Relaxed structures from a DFT study of Br in place of one Co atom 3.0 Å below the Co/Si-terminated CoSi(100) surface

They can include metastable forms, forms that only their symmetry keeps from distorting, and reference structures, such as a clean host or a free molecule. Many lattices were held, and may come from another functional. Learned potentials proposed many of the starting structures, and made any amorphous part.

A slab (1 Br, 39 Co and 40 Si atoms), relaxed in rev-vdW-DF2 with the first 24 atoms held:
80
Lattice="8.833 0 0 0 8.833 0 0 0 23.3" pbc="T T F"
Co 3.776 1.568 5.5
Co 8.193 1.568 5.5
Co 3.776 5.985 5.5
Co 8.193 5.985 5.5
Si 2.903 3.722 5.555
Si 7.319 3.722 5.555
Si 2.903 8.139 5.555
Si 7.319 8.139 5.555
Si 1.514 1.514 6.374
Si 5.93 1.514 6.374
Co 0.64 3.776 6.428
Co 5.056 3.776 6.428
Si 1.514 5.93 6.374
Si 5.93 5.93 6.374
Co 0.64 8.193 6.428
Co 5.056 8.193 6.428
Co 2.848 2.848 7.708
Co 7.265 2.848 7.708
Co 2.848 7.265 7.708
Co 7.265 7.265 7.708
Si 3.722 0.695 7.763
Si 8.139 0.695 7.763
Si 3.722 5.111 7.763
Si 8.139 5.111 7.763
Co 1.576 0.634 8.631
Co 5.991 0.632 8.63
Si 0.688 2.893 8.565
Si 5.105 2.893 8.566
Co 1.575 5.044 8.633
Co 5.993 5.049 8.632
Si 0.688 7.307 8.564
Si 5.102 7.309 8.565
Co 3.775 1.553 9.922
Co 8.196 1.556 9.919
Co 3.773 5.971 9.922
Co 8.199 5.967 9.924
Si 2.908 3.709 9.973
Si 7.325 3.711 9.974
Si 2.9 8.126 9.975
Si 7.317 8.125 9.965
Si 1.512 1.508 10.784
Si 5.93 1.507 10.782
Co 0.651 3.766 10.843
Co 5.061 3.76 10.824
Si 1.514 5.912 10.793
Si 5.927 5.92 10.782
Co 0.64 8.173 10.817
Co 5.052 8.182 10.834
Co 2.858 2.846 12.125
Co 7.266 2.834 12.115
Co 2.819 7.24 12.127
Co 7.247 7.256 12.105
Si 3.725 0.673 12.201
Si 8.139 0.669 12.189
Si 3.723 5.098 12.189
Si 8.148 5.079 12.204
Co 1.574 0.625 12.979
Co 5.99 0.658 13.016
Si 0.709 2.892 13.023
Si 5.134 2.898 13.001
Co 5.989 5.078 13.007
Si 0.672 7.302 12.97
Si 5.102 7.317 12.998
Co 1.569 5.007 13.134
Co 3.706 1.581 14.335
Co 8.201 1.607 14.305
Co 3.739 5.993 14.314
Co 8.145 5.975 14.294
Si 2.988 3.749 14.433
Si 7.396 3.764 14.496
Si 7.276 8.147 14.536
Si 2.858 8.134 14.583
Co 5.155 3.788 15.115
Co 0.612 8.178 15.063
Co 5.077 8.218 15.102
Si 1.498 1.442 15.16
Si 5.917 1.591 15.166
Si 5.902 6.022 15.16
Si 1.448 6.058 15.242
Br 1.655 5.141 17.335

A slab (1 Br, 39 Co and 40 Si atoms), relaxed in rev-vdW-DF2 with the first 24 atoms held:
80
Lattice="8.833 0 0 0 8.833 0 0 0 23.3" pbc="T T F"
Co 3.776 1.568 5.5
Co 8.193 1.568 5.5
Co 3.776 5.985 5.5
Co 8.193 5.985 5.5
Si 2.903 3.722 5.555
Si 7.319 3.722 5.555
Si 2.903 8.139 5.555
Si 7.319 8.139 5.555
Si 1.514 1.514 6.374
Si 5.93 1.514 6.374
Co 0.64 3.776 6.428
Co 5.056 3.776 6.428
Si 1.514 5.93 6.374
Si 5.93 5.93 6.374
Co 0.64 8.193 6.428
Co 5.056 8.193 6.428
Co 2.848 2.848 7.708
Co 7.265 2.848 7.708
Co 2.848 7.265 7.708
Co 7.265 7.265 7.708
Si 3.722 0.695 7.763
Si 8.139 0.695 7.763
Si 3.722 5.111 7.763
Si 8.139 5.111 7.763
Co 1.577 0.634 8.632
Co 5.991 0.631 8.633
Si 0.686 2.893 8.564
Si 5.106 2.893 8.565
Co 1.575 5.046 8.631
Co 5.993 5.051 8.633
Si 0.688 7.308 8.564
Si 5.103 7.311 8.567
Co 3.776 1.555 9.923
Co 8.191 1.555 9.92
Co 3.775 5.974 9.92
Co 8.197 5.967 9.924
Si 2.907 3.712 9.968
Si 7.321 3.711 9.974
Si 2.903 8.127 9.975
Si 7.317 8.125 9.97
Si 1.511 1.51 10.781
Si 5.93 1.505 10.79
Co 0.645 3.762 10.833
Co 5.062 3.764 10.818
Si 1.515 5.915 10.786
Si 5.929 5.925 10.785
Co 0.641 8.172 10.816
Co 5.057 8.183 10.846
Co 7.259 2.837 12.126
Co 2.852 2.854 12.117
Co 2.834 7.247 12.13
Co 7.26 7.254 12.117
Si 3.729 0.679 12.193
Si 8.138 0.677 12.185
Si 3.732 5.104 12.183
Si 8.148 5.078 12.208
Co 1.57 0.634 12.978
Si 0.703 2.893 13.014
Si 5.125 2.922 12.992
Co 5.988 5.089 13.011
Si 0.676 7.304 12.965
Si 5.103 7.328 13.027
Co 5.996 0.666 13.054
Co 1.569 5.014 13.071
Co 3.739 1.591 14.305
Co 8.203 1.611 14.314
Co 3.721 5.968 14.331
Co 8.165 5.952 14.325
Si 2.952 3.744 14.446
Si 7.37 3.753 14.516
Si 7.317 8.132 14.463
Si 2.921 8.182 14.537
Co 5.125 3.806 15.109
Si 1.514 6.125 15.118
Co 0.648 8.199 15.071
Si 1.518 1.471 15.151
Si 5.927 1.649 15.225
Si 5.904 6.012 15.167
Co 5.123 8.212 15.17
Br 5.765 0.43 17.342

A slab (1 Br, 39 Co and 40 Si atoms), relaxed in rev-vdW-DF2 with the first 24 atoms held:
80
Lattice="8.833 0 0 0 8.833 0 0 0 23.3" pbc="T T F"
Co 3.776 1.568 5.5
Co 8.193 1.568 5.5
Co 3.776 5.985 5.5
Co 8.193 5.985 5.5
Si 2.903 3.722 5.555
Si 7.319 3.722 5.555
Si 2.903 8.139 5.555
Si 7.319 8.139 5.555
Si 1.514 1.514 6.374
Si 5.93 1.514 6.374
Co 0.64 3.776 6.428
Co 5.056 3.776 6.428
Si 1.514 5.93 6.374
Si 5.93 5.93 6.374
Co 0.64 8.193 6.428
Co 5.056 8.193 6.428
Co 2.848 2.848 7.708
Co 7.265 2.848 7.708
Co 2.848 7.265 7.708
Co 7.265 7.265 7.708
Si 3.722 0.695 7.763
Si 8.139 0.695 7.763
Si 3.722 5.111 7.763
Si 8.139 5.111 7.763
Co 1.576 0.632 8.632
Co 5.991 0.631 8.63
Si 0.688 2.893 8.565
Si 5.104 2.893 8.565
Co 1.576 5.047 8.631
Co 5.993 5.05 8.632
Si 0.687 7.308 8.564
Si 5.103 7.309 8.566
Co 3.773 1.553 9.922
Co 8.195 1.553 9.918
Co 3.776 5.974 9.922
Co 8.196 5.968 9.926
Si 2.907 3.71 9.971
Si 7.324 3.711 9.971
Si 2.901 8.127 9.976
Si 7.314 8.124 9.971
Si 1.51 1.508 10.788
Si 5.927 1.507 10.779
Co 0.648 3.765 10.831
Co 5.06 3.763 10.824
Si 1.515 5.913 10.787
Si 5.931 5.919 10.787
Co 0.64 8.171 10.822
Co 5.053 8.178 10.837
Co 7.263 2.838 12.11
Co 2.856 2.851 12.122
Co 2.828 7.24 12.128
Co 7.25 7.249 12.121
Si 3.722 0.675 12.201
Si 8.138 0.671 12.181
Si 3.734 5.101 12.19
Si 8.146 5.075 12.211
Co 1.574 0.633 12.992
Co 5.989 0.653 13.002
Si 0.713 2.897 13.024
Si 5.134 2.895 12.999
Co 5.988 5.078 13.024
Si 0.668 7.301 12.965
Si 5.098 7.311 13.005
Co 1.572 5.015 13.075
Co 3.696 1.586 14.33
Co 8.216 1.601 14.284
Co 3.719 5.984 14.344
Co 8.156 5.954 14.326
Si 2.978 3.748 14.429
Si 7.401 3.739 14.499
Si 2.874 8.185 14.57
Si 7.277 8.161 14.551
Co 0.619 8.198 15.046
Si 5.928 1.582 15.146
Co 5.153 3.78 15.116
Si 1.499 6.12 15.123
Co 5.078 8.216 15.1
Si 5.899 6.025 15.175
Si 1.474 1.471 15.27
Br 1.531 1.99 17.506

A slab (1 Br, 39 Co and 40 Si atoms), relaxed in rev-vdW-DF2 with the first 24 atoms held:
80
Lattice="8.833 0 0 0 8.833 0 0 0 23.3" pbc="T T F"
Co 3.776 1.568 5.5
Co 8.193 1.568 5.5
Co 3.776 5.985 5.5
Co 8.193 5.985 5.5
Si 2.903 3.722 5.555
Si 7.319 3.722 5.555
Si 2.903 8.139 5.555
Si 7.319 8.139 5.555
Si 1.514 1.514 6.374
Si 5.93 1.514 6.374
Co 0.64 3.776 6.428
Co 5.056 3.776 6.428
Si 1.514 5.93 6.374
Si 5.93 5.93 6.374
Co 0.64 8.193 6.428
Co 5.056 8.193 6.428
Co 2.848 2.848 7.708
Co 7.265 2.848 7.708
Co 2.848 7.265 7.708
Co 7.265 7.265 7.708
Si 3.722 0.695 7.763
Si 8.139 0.695 7.763
Si 3.722 5.111 7.763
Si 8.139 5.111 7.763
Co 1.575 0.631 8.631
Co 5.992 0.631 8.63
Si 0.69 2.891 8.567
Si 5.104 2.895 8.565
Co 1.577 5.049 8.631
Co 5.992 5.047 8.632
Si 0.69 7.309 8.564
Si 5.104 7.309 8.566
Co 3.777 1.557 9.916
Co 8.198 1.55 9.919
Co 3.777 5.977 9.921
Co 8.197 5.97 9.919
Si 2.901 3.707 9.972
Si 7.318 3.706 9.974
Si 2.908 8.14 9.985
Si 7.318 8.123 9.973
Si 1.519 1.496 10.799
Si 5.924 1.507 10.777
Co 0.646 3.751 10.829
Co 5.052 3.756 10.841
Si 1.518 5.921 10.784
Si 5.931 5.911 10.789
Co 0.646 8.173 10.833
Co 5.057 8.18 10.829
Co 2.866 2.826 12.131
Co 7.246 2.829 12.111
Co 7.26 7.241 12.12
Co 2.847 7.267 12.128
Si 8.141 0.664 12.179
Si 3.735 5.097 12.181
Si 8.142 5.075 12.184
Si 3.75 0.714 12.265
Co 5.982 0.648 12.992
Si 0.715 2.859 12.993
Co 5.988 5.029 13.026
Co 1.586 5.054 12.984
Si 0.698 7.304 12.997
Si 5.116 7.316 12.986
Co 1.591 0.645 13.053
Si 5.045 2.835 13.061
Co 8.083 1.55 14.292
Co 3.752 5.991 14.296
Co 8.183 5.951 14.308
Si 2.957 3.733 14.441
Si 7.346 3.727 14.486
Si 7.314 8.114 14.517
Si 2.904 8.167 14.575
Si 5.837 1.56 15.121
Co 0.737 3.721 15.099
Si 1.516 5.977 15.143
Co 0.676 8.177 15.12
Co 5.096 8.191 15.09
Si 1.317 1.532 15.22
Co 5.114 3.821 15.151
Si 5.919 6.006 15.166
Br 5.227 2.743 17.288

A slab (1 Br, 39 Co and 40 Si atoms), relaxed in rev-vdW-DF2 with the first 24 atoms held:
80
Lattice="8.833 0 0 0 8.833 0 0 0 23.3" pbc="T T F"
Co 3.776 1.568 5.5
Co 8.193 1.568 5.5
Co 3.776 5.985 5.5
Co 8.193 5.985 5.5
Si 2.903 3.722 5.555
Si 7.319 3.722 5.555
Si 2.903 8.139 5.555
Si 7.319 8.139 5.555
Si 1.514 1.514 6.374
Si 5.93 1.514 6.374
Co 0.64 3.776 6.428
Co 5.056 3.776 6.428
Si 1.514 5.93 6.374
Si 5.93 5.93 6.374
Co 0.64 8.193 6.428
Co 5.056 8.193 6.428
Co 2.848 2.848 7.708
Co 7.265 2.848 7.708
Co 2.848 7.265 7.708
Co 7.265 7.265 7.708
Si 3.722 0.695 7.763
Si 8.139 0.695 7.763
Si 3.722 5.111 7.763
Si 8.139 5.111 7.763
Co 1.575 0.631 8.634
Co 5.992 0.629 8.631
Si 0.689 2.891 8.568
Si 5.105 2.894 8.564
Co 1.575 5.048 8.629
Co 5.993 5.049 8.631
Si 0.69 7.309 8.564
Si 5.103 7.31 8.566
Co 3.778 1.557 9.915
Co 8.198 1.553 9.924
Co 3.777 5.973 9.917
Co 8.196 5.968 9.921
Si 2.898 3.705 9.968
Si 7.316 3.707 9.977
Si 2.91 8.139 9.985
Si 7.319 8.125 9.971
Si 1.522 1.494 10.803
Si 5.927 1.507 10.779
Co 0.645 3.75 10.837
Co 5.052 3.757 10.831
Si 1.516 5.919 10.78
Si 5.927 5.921 10.785
Co 0.647 8.178 10.833
Co 5.054 8.186 10.835
Co 2.858 2.828 12.131
Co 7.238 2.83 12.122
Co 2.842 7.254 12.124
Co 7.261 7.255 12.116
Si 8.138 0.668 12.178
Si 3.733 5.095 12.172
Si 8.141 5.082 12.189
Si 3.757 0.713 12.273
Co 5.966 0.648 13.02
Si 0.713 2.867 13.002
Si 5.038 2.85 13.026
Co 1.571 5.054 12.986
Co 6.001 5.06 13.005
Si 0.686 7.303 12.983
Si 5.114 7.33 13.014
Co 1.622 0.645 13.079
Co 8.108 1.558 14.276
Co 3.758 5.965 14.28
Co 8.148 5.983 14.322
Si 2.932 3.705 14.448
Si 7.326 3.737 14.527
Si 2.877 8.072 14.517
Si 7.296 8.147 14.497
Si 5.84 1.644 15.093
Co 0.719 3.73 15.11
Co 5.083 3.806 15.08
Si 1.505 5.968 15.149
Co 0.668 8.174 15.103
Si 1.313 1.536 15.236
Si 5.897 6.002 15.154
Co 5.076 8.267 15.194
Br 3.965 8.703 17.199

A slab (1 Br, 39 Co and 40 Si atoms), relaxed in rev-vdW-DF2 with the first 24 atoms held:
80
Lattice="8.833 0 0 0 8.833 0 0 0 23.3" pbc="T T F"
Co 3.776 1.568 5.5
Co 8.193 1.568 5.5
Co 3.776 5.985 5.5
Co 8.193 5.985 5.5
Si 2.903 3.722 5.555
Si 7.319 3.722 5.555
Si 2.903 8.139 5.555
Si 7.319 8.139 5.555
Si 1.514 1.514 6.374
Si 5.93 1.514 6.374
Co 0.64 3.776 6.428
Co 5.056 3.776 6.428
Si 1.514 5.93 6.374
Si 5.93 5.93 6.374
Co 0.64 8.193 6.428
Co 5.056 8.193 6.428
Co 2.848 2.848 7.708
Co 7.265 2.848 7.708
Co 2.848 7.265 7.708
Co 7.265 7.265 7.708
Si 3.722 0.695 7.763
Si 8.139 0.695 7.763
Si 3.722 5.111 7.763
Si 8.139 5.111 7.763
Co 1.572 0.641 8.625
Co 5.982 0.65 8.622
Si 0.684 2.89 8.569
Si 5.104 2.901 8.569
Co 1.565 5.049 8.644
Co 5.999 5.049 8.645
Si 0.687 7.313 8.579
Si 5.104 7.307 8.556
Co 8.195 1.543 9.946
Co 3.791 1.555 9.927
Co 3.79 5.973 9.905
Co 8.182 5.964 9.944
Si 2.907 8.137 9.94
Si 7.294 8.097 9.919
Si 2.916 3.723 9.975
Si 7.313 3.701 9.975
Si 1.575 1.51 10.776
Si 5.946 1.497 10.812
Co 0.67 3.731 10.839
Co 5.056 3.773 10.838
Si 1.481 5.932 10.803
Si 5.959 5.97 10.832
Co 5.066 8.185 10.835
Co 0.622 8.199 10.895
Co 2.875 7.263 12.027
Co 2.87 2.87 12.147
Si 3.763 0.714 12.225
Si 8.361 1.011 12.239
Co 7.236 2.894 12.153
Si 8.145 5.008 12.18
Si 3.735 5.11 12.209
Br 7.545 7.611 12.724
Co 6.05 0.669 13.047
Si 5.112 2.928 13.028
Co 5.979 5.092 13.021
Si 4.958 7.339 13.024
Co 1.651 0.72 13.088
Si 0.771 2.983 13.105
Co 1.598 5.115 13.053
Si 1.161 7.346 13.356
Co 8.208 6.036 14.301
Co 3.759 1.63 14.374
Co 8.182 1.662 14.442
Co 3.681 6.06 14.374
Si 2.905 3.808 14.612
Si 7.315 3.815 14.623
Si 2.952 8.302 14.936
Co 5.108 3.832 15.145
Si 5.906 1.648 15.216
Co 0.695 3.855 15.197
Si 5.901 6.039 15.176
Co 5.154 8.223 15.163
Si 1.523 1.669 15.293
Co 0.743 8.289 15.322
Si 1.48 5.999 15.425
Si 7.353 8.417 15.41

A slab (1 Br, 39 Co and 40 Si atoms), relaxed in rev-vdW-DF2 with the first 24 atoms held:
80
Lattice="8.833 0 0 0 8.833 0 0 0 23.3" pbc="T T F"
Co 3.776 1.568 5.5
Co 8.193 1.568 5.5
Co 3.776 5.985 5.5
Co 8.193 5.985 5.5
Si 2.903 3.722 5.555
Si 7.319 3.722 5.555
Si 2.903 8.139 5.555
Si 7.319 8.139 5.555
Si 1.514 1.514 6.374
Si 5.93 1.514 6.374
Co 0.64 3.776 6.428
Co 5.056 3.776 6.428
Si 1.514 5.93 6.374
Si 5.93 5.93 6.374
Co 0.64 8.193 6.428
Co 5.056 8.193 6.428
Co 2.848 2.848 7.708
Co 7.265 2.848 7.708
Co 2.848 7.265 7.708
Co 7.265 7.265 7.708
Si 3.722 0.695 7.763
Si 8.139 0.695 7.763
Si 3.722 5.111 7.763
Si 8.139 5.111 7.763
Co 1.573 0.625 8.65
Co 5.993 0.634 8.639
Si 0.69 2.896 8.564
Si 5.101 2.891 8.559
Co 5.998 5.035 8.612
Co 1.568 5.06 8.642
Si 0.68 7.319 8.575
Si 5.108 7.31 8.554
Co 3.783 1.56 9.92
Co 8.202 1.565 9.922
Co 3.8 5.988 9.922
Co 8.176 5.985 9.945
Si 2.904 3.723 9.977
Si 7.323 3.703 9.966
Si 2.91 8.135 9.972
Si 7.303 8.103 9.993
Si 5.988 5.901 10.737
Si 1.524 1.51 10.797
Si 5.947 1.542 10.781
Co 0.64 3.764 10.822
Co 5.06 3.773 10.832
Si 1.477 5.929 10.791
Co 5.106 8.188 10.837
Co 0.558 8.202 10.901
Co 2.845 2.869 12.127
Co 7.29 2.892 12.131
Co 2.778 7.247 12.062
Si 3.747 0.703 12.181
Si 3.745 5.138 12.187
Si 8.146 5.127 12.198
Si 8.173 0.77 12.251
Br 5.943 7.422 12.946
Co 1.591 0.673 13.03
Co 6.014 0.853 13.027
Si 0.694 2.925 13.01
Si 5.098 2.95 13.018
Co 6.042 5.019 13.037
Co 1.569 5.084 13.014
Si 0.675 7.35 13.052
Si 2.983 7.98 14.229
Co 3.753 1.574 14.326
Co 3.768 5.877 14.326
Co 8.182 1.581 14.403
Co 8.189 6.04 14.385
Si 2.911 3.734 14.528
Si 7.324 3.782 14.651
Co 0.708 3.816 15.117
Si 5.936 1.602 15.24
Si 1.531 1.664 15.218
Co 5.108 3.753 15.185
Si 1.535 5.981 15.198
Co 0.871 8.221 15.217
Co 5.098 8.223 15.197
Si 5.889 5.915 15.328
Si 7.437 8.285 15.253
Si 3.175 0.203 16.349

A slab (1 Br, 39 Co and 40 Si atoms), relaxed in rev-vdW-DF2 with the first 24 atoms held:
80
Lattice="8.833 0 0 0 8.833 0 0 0 23.3" pbc="T T F"
Co 3.776 1.568 5.5
Co 8.193 1.568 5.5
Co 3.776 5.985 5.5
Co 8.193 5.985 5.5
Si 2.903 3.722 5.555
Si 7.319 3.722 5.555
Si 2.903 8.139 5.555
Si 7.319 8.139 5.555
Si 1.514 1.514 6.374
Si 5.93 1.514 6.374
Co 0.64 3.776 6.428
Co 5.056 3.776 6.428
Si 1.514 5.93 6.374
Si 5.93 5.93 6.374
Co 0.64 8.193 6.428
Co 5.056 8.193 6.428
Co 2.848 2.848 7.708
Co 7.265 2.848 7.708
Co 2.848 7.265 7.708
Co 7.265 7.265 7.708
Si 3.722 0.695 7.763
Si 8.139 0.695 7.763
Si 3.722 5.111 7.763
Si 8.139 5.111 7.763
Co 1.574 0.628 8.641
Co 5.996 0.627 8.63
Si 0.686 2.894 8.567
Si 5.107 2.897 8.567
Co 1.569 5.052 8.639
Co 6 5.055 8.639
Si 0.686 7.32 8.567
Si 5.106 7.308 8.557
Co 3.787 1.55 9.917
Co 8.202 1.552 9.923
Co 3.785 5.982 9.912
Co 8.188 6 9.926
Si 2.905 3.711 9.968
Si 7.318 3.707 9.961
Si 2.909 8.13 9.976
Si 7.287 8.098 10.029
Si 1.513 1.5 10.791
Si 5.935 1.493 10.788
Co 0.632 3.775 10.833
Co 5.059 3.777 10.824
Si 1.511 5.939 10.787
Si 5.984 5.992 10.807
Co 5.082 8.16 10.841
Co 0.601 8.181 10.87
Co 2.848 2.831 12.107
Co 7.255 2.854 12.089
Si 8.114 5.202 12.128
Co 2.851 7.258 12.115
Si 8.112 0.625 12.236
Si 3.753 0.672 12.197
Si 3.711 5.096 12.16
Co 5.983 5.091 12.928
Co 1.604 0.639 13.029
Co 5.996 0.666 12.983
Si 0.707 2.9 12.978
Si 5.11 2.885 12.99
Co 1.568 5.043 13.009
Si 0.72 7.333 13.015
Si 5.295 7.3 12.97
Co 3.753 1.57 14.323
Co 8.208 1.621 14.265
Si 7.345 3.847 14.264
Co 3.721 5.952 14.267
Co 8.17 6.038 14.277
Si 2.963 8.122 14.521
Si 2.907 3.721 14.574
Si 5.954 1.481 15.127
Co 5.187 3.721 15.14
Si 5.824 5.888 15.111
Co 5.16 8.1 15.062
Co 0.746 8.201 15.106
Si 1.516 1.581 15.171
Co 0.612 3.754 15.165
Si 1.527 5.92 15.183
Si 7.527 2.879 16.407
Br 7.707 7.568 16.362

A slab (1 Br, 39 Co and 40 Si atoms), relaxed in rev-vdW-DF2 with the first 24 atoms held:
80
Lattice="8.833 0 0 0 8.833 0 0 0 23.3" pbc="T T F"
Co 3.776 1.568 5.5
Co 8.193 1.568 5.5
Co 3.776 5.985 5.5
Co 8.193 5.985 5.5
Si 2.903 3.722 5.555
Si 7.319 3.722 5.555
Si 2.903 8.139 5.555
Si 7.319 8.139 5.555
Si 1.514 1.514 6.374
Si 5.93 1.514 6.374
Co 0.64 3.776 6.428
Co 5.056 3.776 6.428
Si 1.514 5.93 6.374
Si 5.93 5.93 6.374
Co 0.64 8.193 6.428
Co 5.056 8.193 6.428
Co 2.848 2.848 7.708
Co 7.265 2.848 7.708
Co 2.848 7.265 7.708
Co 7.265 7.265 7.708
Si 3.722 0.695 7.763
Si 8.139 0.695 7.763
Si 3.722 5.111 7.763
Si 8.139 5.111 7.763
Si 5.102 7.307 8.545
Co 1.56 0.658 8.634
Si 0.687 2.896 8.563
Si 5.091 2.875 8.554
Co 5.986 5.021 8.611
Co 1.585 5.056 8.638
Si 0.705 7.313 8.567
Co 5.986 0.596 8.7
Co 8.189 1.546 9.936
Co 8.22 5.944 9.92
Co 3.826 6 9.917
Si 7.428 8.124 9.929
Co 3.762 1.551 9.958
Si 2.892 3.73 9.976
Si 7.341 3.675 9.957
Si 2.878 8.17 9.973
Si 1.478 1.543 10.814
Si 5.911 1.569 10.794
Co 5.027 3.733 10.847
Co 0.651 3.772 10.828
Si 6.046 5.707 10.768
Si 1.536 5.935 10.802
Co 0.652 8.201 10.858
Br 5.122 7.888 11.83
Co 7.272 2.826 12.13
Co 7.308 7.185 12.101
Co 2.795 7.305 12.138
Si 3.599 0.888 12.216
Co 2.802 2.951 12.158
Si 3.758 5.14 12.246
Si 8.203 5.056 12.234
Si 8.13 0.677 12.284
Si 0.666 2.947 13.042
Co 6.059 4.934 13.004
Co 1.532 0.712 13.065
Co 6.003 0.734 13.125
Si 5.109 2.91 13.084
Co 1.584 5.119 13.052
Si 0.686 7.375 13.054
Si 5.997 6.752 14.158
Co 8.175 6.078 14.307
Co 3.733 1.613 14.382
Co 8.131 1.659 14.414
Co 3.731 6.033 14.37
Si 2.942 8.201 14.503
Si 2.888 3.791 14.57
Si 7.272 3.821 14.703
Co 0.671 3.868 15.134
Si 1.482 1.672 15.222
Si 1.491 6.074 15.206
Co 0.724 8.284 15.163
Si 7.337 8.448 15.189
Si 5.847 1.678 15.334
Co 5.057 3.906 15.256
Co 5.074 8.227 15.421
Si 4.923 5.994 16.299

A slab (1 Br, 39 Co and 40 Si atoms), relaxed in rev-vdW-DF2 with the first 24 atoms held:
80
Lattice="8.833 0 0 0 8.833 0 0 0 23.3" pbc="T T F"
Co 3.776 1.568 5.5
Co 8.193 1.568 5.5
Co 3.776 5.985 5.5
Co 8.193 5.985 5.5
Si 2.903 3.722 5.555
Si 7.319 3.722 5.555
Si 2.903 8.139 5.555
Si 7.319 8.139 5.555
Si 1.514 1.514 6.374
Si 5.93 1.514 6.374
Co 0.64 3.776 6.428
Co 5.056 3.776 6.428
Si 1.514 5.93 6.374
Si 5.93 5.93 6.374
Co 0.64 8.193 6.428
Co 5.056 8.193 6.428
Co 2.848 2.848 7.708
Co 7.265 2.848 7.708
Co 2.848 7.265 7.708
Co 7.265 7.265 7.708
Si 3.722 0.695 7.763
Si 8.139 0.695 7.763
Si 3.722 5.111 7.763
Si 8.139 5.111 7.763
Co 1.58 0.637 8.646
Si 0.687 2.896 8.565
Si 5.103 2.878 8.56
Co 5.987 5.026 8.602
Co 1.584 5.055 8.64
Si 0.7 7.321 8.575
Si 5.103 7.314 8.557
Co 5.982 0.605 8.672
Co 3.781 1.544 9.928
Co 8.185 1.56 9.92
Co 3.818 6.014 9.925
Co 8.205 5.957 9.907
Si 2.892 3.72 9.97
Si 7.306 3.694 9.973
Si 7.342 8.132 9.951
Si 2.96 8.165 10.02
Si 5.967 5.851 10.718
Si 1.486 1.523 10.792
Si 5.882 1.47 10.818
Co 0.625 3.77 10.832
Co 5.042 3.753 10.831
Si 1.51 5.932 10.792
Co 0.634 8.193 10.835
Co 7.259 7.249 12.031
Si 3.695 0.754 12.124
Co 7.238 2.845 12.13
Co 2.803 2.876 12.125
Co 2.791 7.282 12.107
Si 8.141 0.692 12.21
Si 3.678 5.073 12.194
Si 8.14 5.095 12.213
Br 5.149 7.442 12.919
Co 1.559 0.654 13.019
Co 6.007 0.723 13.032
Si 0.668 2.909 13.015
Si 5.089 2.937 13.037
Co 1.537 5.091 13.034
Co 5.987 5.058 13.031
Si 0.677 7.342 13.032
Co 3.707 1.58 14.299
Co 8.123 1.591 14.347
Co 8.129 6.038 14.328
Co 3.669 5.95 14.405
Si 2.857 3.735 14.546
Si 7.28 3.738 14.574
Si 2.824 8.206 14.645
Si 7.313 8.226 14.785
Co 0.655 3.8 15.123
Si 1.457 1.601 15.191
Co 5.059 3.799 15.168
Si 1.453 6.025 15.225
Co 0.664 8.234 15.166
Co 5.057 8.234 15.18
Si 5.845 1.607 15.258
Si 6.016 5.912 15.293
Si 4.174 6.691 16.635
